Relaxed structures from a DFT study of Zn on Mo's site in free-standing monolayer 2H-MoSe2

They can include metastable forms and reference structures, such as a clean host or a free molecule. Learned potentials proposed many of the starting structures, and made any amorphous part.

A slab (Mo35Se72Zn), relaxed in r2SCAN+rVV10:
108
Lattice="19.822 0 0 -9.911 17.1663 0 0 0 19" pbc="T T F"
Se -0.017 2.199 7.705
Se -8.062 16.062 7.665
Se 3.341 1.936 7.8
Se -4.88 16.194 7.843
Se 6.646 1.913 7.874
Se 9.935 1.908 7.92
Se 13.239 1.902 7.947
Se 14.872 4.746 7.938
Se 4.979 4.793 7.884
Se 8.279 4.775 7.912
Se 11.577 4.763 7.934
Se -1.677 4.867 7.879
Se 1.678 4.868 7.856
Se -3.311 7.648 7.924
Se 6.62 7.64 7.919
Se 9.918 7.626 7.93
Se 13.219 7.619 7.931
Se 0.003 7.676 7.904
Se 3.318 7.662 7.905
Se -4.945 10.475 7.915
Se -1.646 10.498 7.916
Se 1.656 10.503 7.923
Se 4.955 10.492 7.932
Se 8.263 10.488 7.937
Se 11.56 10.474 7.92
Se -6.562 13.281 7.869
Se -3.276 13.334 7.893
Se 0.008 13.349 7.921
Se 3.293 13.343 7.944
Se 9.867 13.35 7.93
Se -1.624 16.207 7.898
Se 1.65 16.208 7.935
Se 16.572 1.842 8.004
Se 6.577 13.336 7.964
Se 4.911 16.184 7.958
Se 8.155 16.166 7.986
Zn 0.185 0.136 8.989
Mo 3.345 -0.001 9.434
Mo 1.713 2.929 9.444
Mo 6.628 0.004 9.534
Mo 4.97 2.858 9.51
Mo 3.321 5.748 9.545
Mo 0 5.766 9.544
Mo -8.206 14.264 9.494
Mo -4.936 14.293 9.525
Mo 9.906 0.001 9.578
Mo 8.269 2.862 9.561
Mo 11.574 2.856 9.593
Mo 14.884 2.852 9.612
Mo -1.61 3.01 9.555
Mo -3.309 5.746 9.582
Mo 6.618 5.724 9.563
Mo 9.92 5.719 9.584
Mo 13.226 5.717 9.593
Mo -4.956 8.586 9.585
Mo -1.649 8.6 9.577
Mo 1.66 8.596 9.572
Mo 4.962 8.582 9.581
Mo 8.265 8.578 9.588
Mo 11.569 8.577 9.587
Mo -3.298 11.445 9.571
Mo -0.001 11.447 9.582
Mo 3.297 11.436 9.595
Mo 6.597 11.422 9.602
Mo 9.926 11.438 9.588
Mo 13.225 11.421 9.568
Mo 8.217 14.23 9.648
Mo -1.65 14.305 9.566
Mo 1.639 14.299 9.595
Mo 4.915 14.287 9.626
Mo 3.278 17.161 9.61
Mo 6.512 17.056 9.682
Se -8.356 16.257 10.957
Se -0.014 1.937 11.05
Se 3.279 1.894 11.121
Se 6.596 1.907 11.195
Se 9.904 1.909 11.236
Se 16.596 1.899 11.237
Se 4.957 4.748 11.195
Se -1.64 4.848 11.24
Se 1.666 4.764 11.172
Se 8.258 4.762 11.228
Se 11.567 4.766 11.247
Se -3.301 7.649 11.242
Se 0.011 7.645 11.226
Se 3.308 7.624 11.229
Se 6.611 7.616 11.237
Se 9.917 7.622 11.244
Se 13.22 7.627 11.248
Se -4.949 10.496 11.237
Se -1.655 10.499 11.239
Se 1.643 10.485 11.245
Se 8.274 10.482 11.249
Se 11.577 10.486 11.243
Se -6.59 13.353 11.193
Se -3.31 13.362 11.216
Se -0.02 13.351 11.242
Se 9.946 13.367 11.235
Se -4.975 16.23 11.154
Se -1.67 16.216 11.221
Se 13.222 1.911 11.263
Se 14.881 4.767 11.254
Se 4.947 10.469 11.254
Se 3.266 13.326 11.268
Se 6.562 13.293 11.285
Se 8.075 16.108 11.335
Se 1.615 16.209 11.254
Se 4.845 16.173 11.315

A slab (Mo35Se72Zn, charge +1, net moment 1 μB), relaxed in r2SCAN+rVV10:
108
Lattice="19.822 0 0 -9.911 17.1663 0 0 0 19" pbc="T T F"
Se 13.215 1.918 7.732
Se 11.564 4.773 7.745
Se 14.874 4.77 7.745
Se 9.915 7.628 7.745
Se 13.216 7.63 7.742
Se 1.64 10.477 7.746
Se 4.94 10.464 7.733
Se 8.268 10.485 7.731
Se 11.569 10.495 7.743
Se -0.017 13.347 7.745
Se 3.265 13.329 7.721
Se 6.539 13.281 7.689
Se 9.94 13.393 7.749
Se 8.077 16.109 7.665
Se 1.621 16.212 7.734
Se 4.859 16.189 7.689
Se 6.597 1.916 7.798
Se 9.903 1.916 7.753
Se 16.571 1.914 7.754
Se -1.635 4.796 7.786
Se 1.664 4.756 7.826
Se 4.957 4.756 7.798
Se 8.258 4.768 7.763
Se -3.301 7.632 7.755
Se 0.005 7.624 7.774
Se 3.304 7.619 7.765
Se 6.611 7.618 7.753
Se -4.951 10.49 7.754
Se -1.655 10.488 7.752
Se -6.572 13.348 7.781
Se -3.304 13.358 7.772
Se -4.958 16.229 7.822
Se -1.66 16.218 7.764
Se 3.285 1.898 7.894
Se 0.006 1.837 8.012
Se -8.306 16.244 7.997
Mo 8.165 14.255 9.327
Mo 6.516 17.109 9.327
Mo 9.911 0.005 9.41
Mo 13.188 0.002 9.384
Mo 8.272 2.868 9.43
Mo 11.569 2.862 9.401
Mo 14.873 2.856 9.394
Mo 6.62 5.729 9.431
Mo 9.917 5.726 9.408
Mo 13.219 5.724 9.403
Mo 16.51 5.73 9.42
Mo -1.652 8.59 9.418
Mo 1.656 8.588 9.422
Mo 4.96 8.581 9.41
Mo 8.264 8.587 9.4
Mo 11.567 8.586 9.402
Mo 14.862 8.58 9.408
Mo -3.298 11.44 9.417
Mo -0.003 11.442 9.408
Mo 3.294 11.436 9.393
Mo 6.596 11.421 9.383
Mo 13.218 11.432 9.419
Mo 9.911 11.453 9.391
Mo -1.645 14.306 9.421
Mo 1.64 14.301 9.393
Mo 4.92 14.285 9.365
Mo 6.636 0.003 9.452
Mo -1.647 2.948 9.477
Mo 4.975 2.873 9.489
Mo 0.005 5.744 9.463
Mo 3.321 5.746 9.453
Mo -8.18 14.266 9.466
Mo -4.935 14.299 9.459
Mo 1.695 2.942 9.572
Mo -6.516 17.163 9.567
Zn 0.2 0.124 10.058
Se 16.525 1.859 11.039
Se 3.291 13.344 11.045
Se 6.565 13.325 11.03
Se 9.875 13.384 11.034
Se 4.911 16.189 11.031
Se 8.156 16.152 11.004
Se 6.652 1.914 11.116
Se 9.932 1.911 11.073
Se 13.22 1.905 11.052
Se -1.68 4.842 11.122
Se 4.984 4.803 11.117
Se 8.28 4.78 11.082
Se 11.57 4.77 11.061
Se 14.858 4.755 11.066
Se -3.314 7.642 11.073
Se 6.622 7.646 11.073
Se 9.916 7.635 11.061
Se 13.211 7.627 11.065
Se -0.001 7.667 11.093
Se 3.318 7.664 11.091
Se -4.95 10.476 11.072
Se -1.648 10.493 11.075
Se 1.653 10.501 11.068
Se 4.952 10.491 11.056
Se 8.262 10.498 11.05
Se 11.547 10.49 11.064
Se -6.561 13.294 11.117
Se -3.273 13.332 11.091
Se 0.009 13.348 11.068
Se -1.615 16.207 11.089
Se 1.65 16.208 11.056
Se 3.355 1.936 11.198
Se 1.683 4.876 11.16
Se -4.848 16.185 11.157
Se -0.005 2.188 11.335
Se -8.023 16.072 11.324

A slab (Mo35Se72Zn, charge +1, net moment 1 μB), relaxed in r2SCAN+rVV10:
108
Lattice="19.822 0 0 -9.911 17.1663 0 0 0 19" pbc="T T F"
Se 13.208 1.902 7.749
Se 16.527 1.863 7.736
Se 0.024 2.027 7.708
Se -1.664 4.832 7.716
Se 1.684 4.81 7.734
Se 14.861 4.769 7.741
Se 0.002 7.649 7.749
Se 3.334 1.888 7.791
Se 6.623 1.907 7.775
Se 9.912 1.909 7.761
Se 4.975 4.773 7.766
Se 8.269 4.773 7.767
Se 11.561 4.773 7.759
Se -3.314 7.644 7.755
Se 3.314 7.64 7.759
Se 6.62 7.635 7.773
Se 9.914 7.64 7.778
Se 13.206 7.638 7.766
Se -4.967 10.498 7.783
Se -1.66 10.496 7.765
Se 1.646 10.489 7.765
Se 4.952 10.48 7.778
Se 8.274 10.504 7.8
Se 11.548 10.511 7.801
Se -0.012 13.346 7.768
Se 3.282 13.332 7.775
Se 6.575 13.311 7.798
Se -6.611 13.363 7.828
Se -3.312 13.352 7.79
Se -4.938 16.206 7.807
Se -1.651 16.208 7.77
Se 1.629 16.202 7.761
Se 4.883 16.172 7.761
Se 9.913 13.413 7.88
Se 8.172 16.157 7.881
Se -8.285 16.263 7.952
Mo -1.623 2.916 9.328
Mo 6.637 0.002 9.443
Mo 9.909 0.002 9.424
Mo 1.7 2.923 9.398
Mo 4.979 2.873 9.435
Mo 8.273 2.866 9.427
Mo 11.568 2.86 9.415
Mo 14.874 2.856 9.391
Mo 0.004 5.735 9.395
Mo 3.32 5.74 9.417
Mo 6.62 5.728 9.427
Mo 9.918 5.724 9.426
Mo 13.219 5.721 9.414
Mo 16.509 5.725 9.402
Mo -1.654 8.584 9.415
Mo 1.652 8.583 9.418
Mo 4.958 8.576 9.43
Mo 8.262 8.586 9.443
Mo 11.566 8.586 9.441
Mo 14.86 8.579 9.427
Mo -3.302 11.438 9.438
Mo -0.006 11.438 9.426
Mo 3.29 11.43 9.434
Mo -1.649 14.303 9.436
Mo 1.635 14.297 9.428
Mo 4.917 14.279 9.448
Mo 6.496 17.112 9.429
Mo 3.272 17.163 9.42
Mo 3.397 0.01 9.509
Mo 6.592 11.417 9.454
Mo 13.214 11.436 9.46
Mo 9.909 11.452 9.483
Mo 8.152 14.245 9.513
Mo -4.939 14.299 9.474
Mo -8.188 14.292 9.552
Zn 9.91 16.956 9.835
Se 0.018 1.946 11.036
Se 16.559 1.898 11.02
Se -1.647 4.767 11.041
Se 3.32 1.95 11.103
Se 6.632 1.921 11.095
Se 9.924 1.913 11.082
Se 13.226 1.917 11.067
Se 1.659 4.801 11.07
Se 4.968 4.785 11.086
Se 8.271 4.772 11.086
Se 11.572 4.766 11.076
Se 14.873 4.754 11.064
Se -3.302 7.619 11.073
Se -0.003 7.625 11.069
Se 3.301 7.631 11.084
Se 6.61 7.624 11.094
Se 9.916 7.621 11.094
Se 13.22 7.615 11.088
Se -4.944 10.469 11.1
Se -1.649 10.477 11.087
Se 1.638 10.477 11.087
Se 4.931 10.463 11.101
Se 8.252 10.474 11.12
Se 11.565 10.476 11.121
Se -3.276 13.335 11.109
Se -0.005 13.341 11.091
Se 3.264 13.33 11.098
Se 6.517 13.278 11.142
Se -4.87 16.209 11.143
Se -1.629 16.211 11.097
Se 1.632 16.21 11.085
Se 4.868 16.195 11.105
Se -6.543 13.295 11.158
Se 9.896 13.361 11.161
Se 8.03 16.098 11.222
Se -8.045 16.121 11.292

A slab (Mo35Se72Zn, charge +1, net moment 1 μB), relaxed in r2SCAN+rVV10:
108
Lattice="19.822 0 0 -9.911 17.1663 0 0 0 19" pbc="T T F"
Se -6.573 13.32 7.838
Se 6.539 13.295 7.841
Se 8.095 16.124 7.824
Se -8.15 16.168 7.803
Se -4.904 16.209 7.839
Se 3.322 1.925 7.856
Se 6.625 1.915 7.857
Se 9.916 1.911 7.862
Se 13.217 1.911 7.867
Se 16.547 1.884 7.893
Se 0.019 1.98 7.857
Se -1.656 4.79 7.868
Se 1.667 4.807 7.857
Se 4.968 4.781 7.859
Se 8.267 4.773 7.861
Se 11.566 4.768 7.866
Se 14.865 4.757 7.867
Se -3.31 7.627 7.866
Se -0.004 7.635 7.865
Se 3.304 7.636 7.859
Se 6.611 7.629 7.858
Se 9.913 7.628 7.86
Se 13.212 7.624 7.86
Se -4.956 10.48 7.859
Se -1.656 10.485 7.86
Se 1.639 10.483 7.86
Se 4.938 10.472 7.857
Se 8.258 10.486 7.852
Se 11.556 10.489 7.852
Se -3.294 13.342 7.855
Se -0.01 13.344 7.859
Se 3.27 13.333 7.858
Se 9.896 13.381 7.855
Se -1.641 16.211 7.856
Se 1.631 16.209 7.862
Se 4.877 16.189 7.851
Zn 9.858 17.119 9.435
Mo 3.383 0.008 9.498
Mo 6.631 0.002 9.515
Mo 9.906 0.003 9.522
Mo 13.184 -0.002 9.525
Mo -1.63 2.919 9.547
Mo 1.697 2.924 9.522
Mo 4.975 2.873 9.516
Mo 8.269 2.866 9.52
Mo 11.565 2.86 9.525
Mo 14.871 2.854 9.532
Mo 0.002 5.734 9.527
Mo 3.318 5.741 9.522
Mo 6.617 5.728 9.52
Mo 9.915 5.724 9.521
Mo 13.217 5.721 9.525
Mo 16.508 5.722 9.527
Mo -1.657 8.584 9.523
Mo 1.65 8.583 9.523
Mo 4.956 8.577 9.52
Mo 8.259 8.586 9.517
Mo 11.563 8.586 9.517
Mo 14.857 8.578 9.521
Mo -3.305 11.439 9.518
Mo -0.009 11.439 9.521
Mo 3.289 11.432 9.52
Mo 6.591 11.418 9.514
Mo 13.21 11.436 9.513
Mo 9.906 11.452 9.507
Mo 8.156 14.247 9.505
Mo -8.197 14.294 9.484
Mo -4.944 14.301 9.507
Mo -1.652 14.304 9.518
Mo 1.634 14.298 9.522
Mo 4.915 14.282 9.518
Mo 6.505 17.108 9.524
Se 9.905 13.393 11.141
Se -8.209 16.208 11.143
Se 3.323 1.911 11.168
Se 6.621 1.912 11.177
Se 9.912 1.911 11.183
Se 13.212 1.908 11.187
Se 16.539 1.877 11.179
Se 0.016 1.99 11.193
Se -1.66 4.809 11.197
Se 1.672 4.805 11.192
Se 4.969 4.777 11.18
Se 8.266 4.773 11.18
Se 11.563 4.77 11.182
Se 14.863 4.762 11.189
Se -3.312 7.633 11.182
Se -0.002 7.639 11.184
Se 3.307 7.637 11.184
Se 6.613 7.631 11.179
Se 9.912 7.633 11.176
Se 13.208 7.63 11.182
Se -4.961 10.487 11.175
Se -1.659 10.489 11.182
Se 1.641 10.485 11.182
Se 4.942 10.475 11.179
Se 8.264 10.493 11.173
Se 11.551 10.497 11.173
Se -6.592 13.341 11.167
Se -3.303 13.347 11.174
Se -0.012 13.345 11.181
Se 3.273 13.333 11.182
Se 6.551 13.299 11.184
Se 8.122 16.128 11.174
Se -4.922 16.209 11.175
Se -1.647 16.21 11.181
Se 1.628 16.206 11.184
Se 4.879 16.183 11.194

A slab (Mo35Se72Zn, charge +1, net moment 3 μB), relaxed in r2SCAN+rVV10:
108
Lattice="19.822 0 0 -9.911 17.1663 0 0 0 19" pbc="T T F"
Se 3.322 1.93 7.846
Se 6.623 1.911 7.844
Se 9.921 1.906 7.842
Se 13.23 1.902 7.841
Se 0.047 2.044 7.831
Se -1.651 4.823 7.829
Se 1.677 4.842 7.822
Se 4.973 4.782 7.843
Se 8.271 4.765 7.845
Se 11.573 4.759 7.845
Se 14.876 4.752 7.842
Se -3.311 7.637 7.844
Se 3.308 7.647 7.839
Se 6.613 7.623 7.843
Se 9.917 7.616 7.844
Se 13.217 7.616 7.841
Se -0.003 7.654 7.843
Se -4.963 10.487 7.844
Se -1.663 10.497 7.842
Se 1.638 10.493 7.842
Se 4.938 10.471 7.838
Se 8.254 10.465 7.841
Se 11.563 10.472 7.843
Se -6.6 13.341 7.821
Se 3.275 13.335 7.841
Se 6.552 13.286 7.822
Se 9.898 13.322 7.843
Se -3.312 13.352 7.848
Se -0.016 13.351 7.841
Se 8.149 16.098 7.821
Se -4.942 16.206 7.82
Se -1.656 16.215 7.844
Se 1.636 16.208 7.843
Se 4.9 16.179 7.827
Se 16.572 1.873 7.863
Se -8.272 16.221 7.892
Mo 3.378 0.012 9.497
Mo 6.604 0 9.502
Mo 9.906 0.003 9.503
Zn 19.671 0.075 9.473
Mo 14.888 2.844 9.5
Mo 4.978 2.876 9.502
Mo 8.274 2.858 9.504
Mo 11.576 2.85 9.502
Mo -1.616 2.953 9.498
Mo 1.715 2.978 9.5
Mo -3.305 5.727 9.501
Mo 6.62 5.723 9.504
Mo 9.922 5.713 9.504
Mo 13.228 5.711 9.502
Mo 0.005 5.751 9.501
Mo 3.32 5.753 9.503
Mo -1.659 8.594 9.503
Mo 1.651 8.593 9.503
Mo 4.956 8.579 9.503
Mo 8.262 8.568 9.503
Mo 11.569 8.567 9.502
Mo 14.858 8.58 9.503
Mo -3.314 11.443 9.503
Mo -0.013 11.447 9.503
Mo 3.29 11.434 9.502
Mo 6.585 11.407 9.5
Mo 9.906 11.416 9.5
Mo 13.209 11.443 9.501
Mo 8.187 14.191 9.496
Mo 11.583 14.235 9.496
Mo -4.972 14.312 9.501
Mo -1.659 14.308 9.503
Mo 1.634 14.299 9.502
Mo 4.927 14.279 9.499
Mo 6.539 17.081 9.495
Mo 3.292 17.16 9.501
Se 16.573 1.871 11.132
Se -8.286 16.231 11.088
Se 3.319 1.927 11.152
Se 6.621 1.911 11.162
Se 9.922 1.906 11.164
Se 13.232 1.901 11.161
Se 0.046 2.037 11.159
Se -1.651 4.819 11.172
Se 1.675 4.839 11.18
Se 4.971 4.78 11.163
Se 8.271 4.765 11.163
Se 11.574 4.759 11.16
Se 14.877 4.75 11.161
Se -3.311 7.636 11.16
Se 3.308 7.647 11.166
Se 6.613 7.624 11.163
Se 9.917 7.617 11.162
Se 13.217 7.616 11.164
Se -0.004 7.653 11.162
Se -4.964 10.488 11.161
Se -1.663 10.497 11.164
Se 1.639 10.494 11.164
Se 4.939 10.473 11.165
Se 8.254 10.468 11.161
Se 11.562 10.474 11.16
Se -6.604 13.344 11.177
Se 3.278 13.336 11.161
Se 6.555 13.29 11.175
Se 9.897 13.326 11.152
Se -3.314 13.353 11.156
Se -0.015 13.351 11.164
Se 8.16 16.104 11.158
Se -4.948 16.207 11.179
Se -1.656 16.215 11.161
Se 1.638 16.208 11.16
Se 4.904 16.18 11.17

A slab (Mo35Se72Zn, charge +1, net moment 1 μB), relaxed in HSE06:
108
Lattice="19.6876 0 0 -9.8438 17.05 0 0 0 19" pbc="T T F"
Se 13.127 1.903 7.737
Se 11.487 4.74 7.746
Se 14.773 4.736 7.747
Se 9.848 7.577 7.746
Se 13.126 7.578 7.744
Se 1.627 10.407 7.746
Se 4.905 10.394 7.736
Se 8.211 10.417 7.736
Se 11.489 10.426 7.746
Se 3.24 13.238 7.726
Se 6.489 13.191 7.699
Se -0.017 13.256 7.746
Se 8.02 15.998 7.7
Se 1.61 16.101 7.736
Se 4.824 16.075 7.699
Se 6.557 1.903 7.792
Se 9.839 1.902 7.752
Se 16.457 1.893 7.767
Se 1.654 4.735 7.813
Se 4.927 4.728 7.792
Se 8.204 4.737 7.761
Se -1.628 4.772 7.777
Se -3.281 7.581 7.755
Se 0.004 7.576 7.771
Se 3.282 7.571 7.762
Se 6.567 7.569 7.752
Se -4.918 10.418 7.755
Se -1.645 10.417 7.751
Se -6.524 13.253 7.775
Se -3.281 13.265 7.77
Se 9.867 13.306 7.764
Se -4.916 16.115 7.812
Se -1.646 16.107 7.761
Se 3.27 1.888 7.882
Se 0.009 1.856 7.984
Se -8.23 16.128 7.981
Mo 8.091 14.147 9.343
Mo 6.453 16.984 9.344
Mo 6.594 0.001 9.44
Mo 9.843 0.005 9.403
Mo 8.217 2.849 9.42
Mo 11.49 2.842 9.396
Mo 14.77 2.839 9.392
Mo -3.288 5.692 9.413
Mo 0.003 5.706 9.449
Mo 3.298 5.71 9.44
Mo 6.576 5.692 9.42
Mo 9.851 5.687 9.401
Mo 13.13 5.685 9.398
Mo -1.642 8.532 9.41
Mo 1.644 8.531 9.413
Mo 4.926 8.522 9.403
Mo 8.207 8.53 9.395
Mo 11.488 8.529 9.397
Mo 14.761 8.522 9.402
Mo 6.546 11.343 9.382
Mo -6.558 11.356 9.413
Mo -3.276 11.362 9.41
Mo -0.005 11.364 9.401
Mo 3.268 11.356 9.389
Mo 9.844 11.372 9.39
Mo -4.901 14.199 9.448
Mo -1.634 14.208 9.412
Mo 1.625 14.202 9.389
Mo 4.88 14.184 9.369
Mo 3.252 17.048 9.383
Mo -1.628 2.942 9.462
Mo 1.689 2.932 9.547
Mo 4.945 2.855 9.472
Mo -8.11 14.17 9.458
Mo -6.461 17.047 9.545
Zn 0.141 0.085 10.03
Se 13.13 1.893 11.042
Se 16.418 1.85 11.027
Se 11.491 4.737 11.048
Se 9.848 7.583 11.048
Se 4.913 10.415 11.045
Se 8.204 10.425 11.041
Se 3.259 13.248 11.038
Se 6.505 13.22 11.033
Se 9.811 13.294 11.025
Se 8.045 16.011 11.04
Se 1.632 16.097 11.046
Se 4.857 16.073 11.034
Se 6.607 1.902 11.096
Se 9.863 1.898 11.059
Se 8.224 4.748 11.066
Se 14.758 4.726 11.054
Se -1.666 4.812 11.107
Se 1.672 4.844 11.138
Se 4.951 4.771 11.096
Se -3.291 7.59 11.059
Se -0.001 7.614 11.076
Se 3.294 7.611 11.074
Se 6.576 7.593 11.058
Se 13.121 7.576 11.052
Se -4.916 10.405 11.059
Se -1.638 10.421 11.062
Se 1.638 10.427 11.055
Se 11.471 10.418 11.053
Se -6.511 13.202 11.106
Se -3.251 13.242 11.075
Se 0.005 13.255 11.055
Se -4.814 16.076 11.137
Se -1.606 16.097 11.074
Se 3.333 1.924 11.167
Se 0.002 2.178 11.301
Se -7.961 15.965 11.296

A slab (Mo35Se72Zn, charge +1, net moment 1 μB), relaxed in HSE06:
108
Lattice="19.6876 0 0 -9.8438 17.05 0 0 0 19" pbc="T T F"
Se 6.583 1.902 7.848
Se 9.852 1.9 7.849
Se 0.021 1.988 7.849
Se 8.215 4.742 7.849
Se -1.643 4.772 7.847
Se 1.661 4.782 7.843
Se 4.938 4.75 7.849
Se 3.286 7.588 7.846
Se 6.57 7.58 7.847
Se 9.849 7.579 7.849
Se 13.125 7.575 7.848
Se -4.919 10.411 7.849
Se -1.642 10.416 7.847
Se 1.631 10.414 7.847
Se 4.907 10.402 7.846
Se 8.206 10.419 7.845
Se 11.481 10.422 7.844
Se -6.522 13.231 7.83
Se 3.248 13.243 7.848
Se 6.492 13.204 7.831
Se -3.267 13.254 7.846
Se -0.007 13.254 7.847
Se 8.038 16.01 7.836
Se -8.094 16.061 7.82
Se -4.868 16.098 7.833
Se -1.627 16.102 7.845
Se 1.621 16.099 7.849
Se 4.842 16.075 7.838
Se 3.303 1.911 7.854
Se 13.132 1.898 7.854
Se 16.441 1.868 7.885
Se 11.491 4.737 7.852
Se 14.768 4.727 7.853
Se -3.285 7.579 7.853
Se 0 7.588 7.852
Se 9.833 13.297 7.861
Mo 3.375 0.005 9.492
Mo 6.592 0.001 9.499
Mo 9.842 0.004 9.502
Mo 8.218 2.848 9.501
Mo 11.491 2.841 9.504
Mo 14.772 2.839 9.51
Mo -1.613 2.924 9.521
Mo 1.692 2.92 9.506
Mo 4.947 2.856 9.5
Mo 0.003 5.7 9.507
Mo 3.298 5.708 9.503
Mo 6.577 5.692 9.501
Mo 9.852 5.687 9.501
Mo 13.131 5.684 9.504
Mo 16.402 5.686 9.506
Mo -1.643 8.529 9.503
Mo 1.643 8.528 9.503
Mo 4.925 8.52 9.501
Mo 8.206 8.53 9.499
Mo 11.489 8.529 9.5
Mo 14.76 8.521 9.502
Mo 6.545 11.343 9.499
Mo -6.561 11.361 9.498
Mo -3.278 11.362 9.5
Mo -0.006 11.363 9.502
Mo 3.267 11.354 9.501
Mo 9.844 11.372 9.495
Mo 8.086 14.14 9.498
Mo -8.119 14.191 9.483
Mo -4.904 14.201 9.496
Mo -1.637 14.207 9.5
Mo 1.623 14.202 9.503
Mo 4.88 14.184 9.503
Mo 3.254 17.046 9.506
Mo 6.446 16.982 9.512
Zn 9.795 17.022 9.504
Se 3.306 1.904 11.145
Se 16.434 1.868 11.146
Se 8.209 10.422 11.15
Se 9.839 13.302 11.121
Se -8.118 16.078 11.148
Se 6.582 1.901 11.153
Se 9.849 1.899 11.156
Se 13.126 1.896 11.159
Se 0.02 2.005 11.18
Se 4.94 4.749 11.154
Se 8.214 4.742 11.154
Se 11.488 4.739 11.154
Se 14.766 4.732 11.16
Se -1.646 4.787 11.174
Se 1.666 4.784 11.169
Se -3.286 7.584 11.155
Se 0.001 7.592 11.157
Se 3.288 7.59 11.159
Se 6.572 7.581 11.154
Se 9.848 7.582 11.151
Se 13.123 7.579 11.156
Se -4.921 10.415 11.151
Se -1.644 10.419 11.157
Se 1.631 10.415 11.157
Se 4.909 10.403 11.155
Se 11.479 10.426 11.151
Se -6.532 13.242 11.156
Se 3.248 13.241 11.157
Se 6.497 13.202 11.169
Se -3.272 13.256 11.151
Se -0.01 13.255 11.156
Se 8.037 16.002 11.177
Se -4.874 16.097 11.159
Se -1.63 16.101 11.157
Se 1.618 16.098 11.158
Se 4.836 16.07 11.176

A slab (Mo35Se72Zn, charge +1, net moment 3 μB), relaxed in HSE06:
108
Lattice="19.6876 0 0 -9.8438 17.05 0 0 0 19" pbc="T T F"
Se 6.582 1.899 7.849
Se 9.858 1.894 7.847
Se 13.145 1.889 7.85
Se 0.048 2.052 7.834
Se 8.219 4.734 7.849
Se 14.78 4.721 7.85
Se -1.638 4.8 7.835
Se 1.669 4.816 7.83
Se 4.942 4.752 7.847
Se -3.285 7.59 7.85
Se 0 7.607 7.848
Se 3.288 7.599 7.844
Se 6.57 7.573 7.847
Se 9.853 7.565 7.849
Se 13.132 7.565 7.847
Se -4.925 10.417 7.849
Se -1.649 10.429 7.846
Se 1.63 10.425 7.847
Se 4.906 10.401 7.844
Se 8.199 10.394 7.848
Se 11.489 10.4 7.85
Se -6.55 13.249 7.825
Se 3.255 13.245 7.848
Se 6.506 13.195 7.831
Se -0.013 13.262 7.846
Se 8.088 15.982 7.835
Se -4.904 16.097 7.824
Se -1.64 16.106 7.848
Se 4.866 16.068 7.835
Se 3.302 1.921 7.856
Se 16.465 1.861 7.88
Se 11.499 4.727 7.851
Se 9.831 13.229 7.856
Se -3.288 13.264 7.854
Se -8.212 16.109 7.916
Se 1.628 16.099 7.85
Mo 3.367 0.012 9.499
Mo 6.564 0 9.5
Mo 9.841 0.004 9.501
Zn 19.504 0.108 9.498
Mo 8.222 2.84 9.5
Mo 11.502 2.831 9.501
Mo 14.789 2.828 9.502
Mo 4.95 2.859 9.5
Mo -1.596 2.951 9.503
Mo 1.707 2.967 9.501
Mo -3.279 5.694 9.502
Mo 0.007 5.72 9.501
Mo 3.302 5.72 9.501
Mo 6.578 5.685 9.5
Mo 9.858 5.674 9.501
Mo 13.142 5.673 9.501
Mo -1.645 8.541 9.501
Mo 1.643 8.539 9.501
Mo 4.925 8.522 9.501
Mo 8.209 8.509 9.501
Mo 11.495 8.509 9.501
Mo 14.76 8.524 9.501
Mo 6.54 11.329 9.501
Mo 9.842 11.333 9.501
Mo -6.562 11.365 9.501
Mo -3.289 11.367 9.501
Mo -0.011 11.372 9.501
Mo 3.269 11.356 9.501
Mo 8.128 14.086 9.501
Mo 11.516 14.128 9.5
Mo -4.937 14.217 9.5
Mo -1.645 14.214 9.501
Mo 1.624 14.203 9.501
Mo 4.892 14.183 9.502
Mo 3.272 17.042 9.502
Mo 6.489 16.957 9.503
Se 3.302 1.92 11.145
Se 16.464 1.861 11.126
Se 9.832 13.229 11.145
Se -3.288 13.264 11.147
Se -8.217 16.113 11.079
Se 6.581 1.899 11.151
Se 9.858 1.894 11.155
Se 13.144 1.889 11.154
Se 0.049 2.053 11.17
Se 8.219 4.733 11.152
Se 11.499 4.727 11.151
Se 14.779 4.721 11.154
Se -1.638 4.802 11.17
Se 1.67 4.816 11.172
Se 4.942 4.751 11.153
Se -3.285 7.59 11.153
Se 0 7.608 11.154
Se 3.289 7.599 11.158
Se 6.57 7.572 11.154
Se 9.853 7.565 11.153
Se 13.132 7.565 11.155
Se -4.925 10.417 11.153
Se -1.649 10.429 11.156
Se 1.629 10.425 11.155
Se 4.906 10.401 11.158
Se 8.199 10.393 11.154
Se 11.49 10.4 11.152
Se -6.55 13.249 11.176
Se 3.254 13.245 11.155
Se 6.507 13.195 11.172
Se -0.013 13.262 11.156
Se 8.09 15.982 11.166
Se -4.905 16.097 11.176
Se -1.641 16.106 11.153
Se 1.627 16.099 11.153
Se 4.865 16.067 11.17
